Relaxed structures from a DFT study of a free-standing (100) film of 6 cation layers cut from antipolar orthorhombic (Pbca) ZrO2; indexed on a 10.1 × 5.3 × 5.1 Å cell, in-plane lattice relaxed, with areas as cut, bare

They can include metastable forms, forms that only their symmetry keeps from distorting, and reference structures, such as a clean host or a free molecule. Many lattices were held, and may come from another functional. Learned potentials proposed many of the starting structures, and made any amorphous part.

A film (24 O and 12 Zr atoms), relaxed in r2SCAN+rVV10 with the lattice free:
36
Lattice="5.1468 -0.0004 0 -0.0004 5.2352 0 0 0 28.3" pbc="T T F"
O 2.143 3.461 7.008
O 4.716 4.378 7.008
Zr 3.785 2.954 8.014
Zr 1.212 4.884 8.015
O 2.538 1.201 8.834
O 5.111 1.402 8.835
O 0.022 3.903 9.448
O 2.596 3.935 9.448
Zr 3.856 0.224 10.281
Zr 1.282 2.379 10.281
O 0.632 0.655 11.236
O 3.204 1.947 11.236
O 0.659 3.258 12.048
O 3.233 4.579 12.048
Zr 3.875 2.803 12.993
Zr 1.302 5.033 12.993
O 5.137 1.24 13.917
O 2.564 1.361 13.917
O 2.578 3.858 14.382
O 0.005 3.979 14.383
Zr 3.84 0.185 15.307
Zr 1.267 2.415 15.307
O 1.909 0.641 16.252
O 4.482 1.962 16.251
O 1.937 3.273 17.064
O 4.51 4.566 17.064
Zr 3.859 2.842 18.018
Zr 1.286 4.997 18.019
O 2.546 1.286 18.852
O 5.119 1.318 18.852
O 0.03 3.819 19.465
O 2.603 4.02 19.465
Zr 3.93 0.338 20.285
Zr 1.357 2.267 20.286
O 0.426 0.843 21.291
O 2.999 1.761 21.292
